Relaxed structures from a DFT study of the gas-phase protolysis MoCl4 + (CH3)2NNH2 → Mo(CH3N(CH3)NH)Cl3 + HCl

They can include metastable forms and fragments. Learned potentials proposed many of the starting structures.

A free molecule (2 C, 3 Cl, 7 H, 1 Mo and 2 N atoms, triplet), relaxed in ωB97X-D3(BJ):
15
pbc="F F F"
Mo -0.377 1.079 1.483
C 0.94 -1.298 -0.206
H 1.913 -0.99 -0.612
H 0.556 -2.155 -0.785
H 1.077 -1.582 0.845
N 0.011 -0.168 -0.293
C -0.208 0.292 -1.669
H -0.929 1.116 -1.659
H -0.59 -0.534 -2.292
H 0.746 0.655 -2.075
N -1.183 -0.312 0.443
H -1.467 -1.263 0.657
Cl -0.374 3.029 0.329
Cl -1.689 1.54 3.301
Cl 1.575 0.591 2.532

A free molecule (2 C, 3 Cl, 7 H, 1 Mo and 2 N atoms, singlet), relaxed in ωB97X-D3(BJ):
15
pbc="F F F"
Mo -0.317 -1.709 -0.627
C 0.364 0.584 1.434
H 0.049 -0.263 2.056
H 1.454 0.684 1.511
H -0.117 1.514 1.782
N 0.01 0.325 0.035
C 0.417 1.406 -0.871
H 0.086 1.162 -1.886
H -0.033 2.36 -0.549
H 1.512 1.483 -0.858
N -1.313 -0.116 -0.189
H -1.946 0.027 0.594
Cl 0.94 -2.708 0.976
Cl -1.985 -3.255 -0.874
Cl 0.88 -1.494 -2.535

The reactants' complex (2 C, 4 Cl, 8 H, 1 Mo and 2 N atoms, triplet), relaxed in ωB97X-D3(BJ):
17
pbc="F F F"
Mo -0.337 -1.238 1.388
Cl 1.655 -0.609 2.241
Cl -0.752 -2.776 3.028
Cl -0.429 -2.728 -0.296
Cl -2.138 0.029 1.883
C -1.029 0.448 -1.226
H -1.955 0.703 -0.698
H -1.155 -0.517 -1.731
H -0.793 1.238 -1.955
N 0.08 0.338 -0.253
C 1.324 0.057 -1.002
H 1.493 0.859 -1.737
H 2.17 0.015 -0.305
H 1.224 -0.911 -1.506
N 0.247 1.666 0.314
H 0.993 1.581 1.002
H -0.598 1.845 0.852
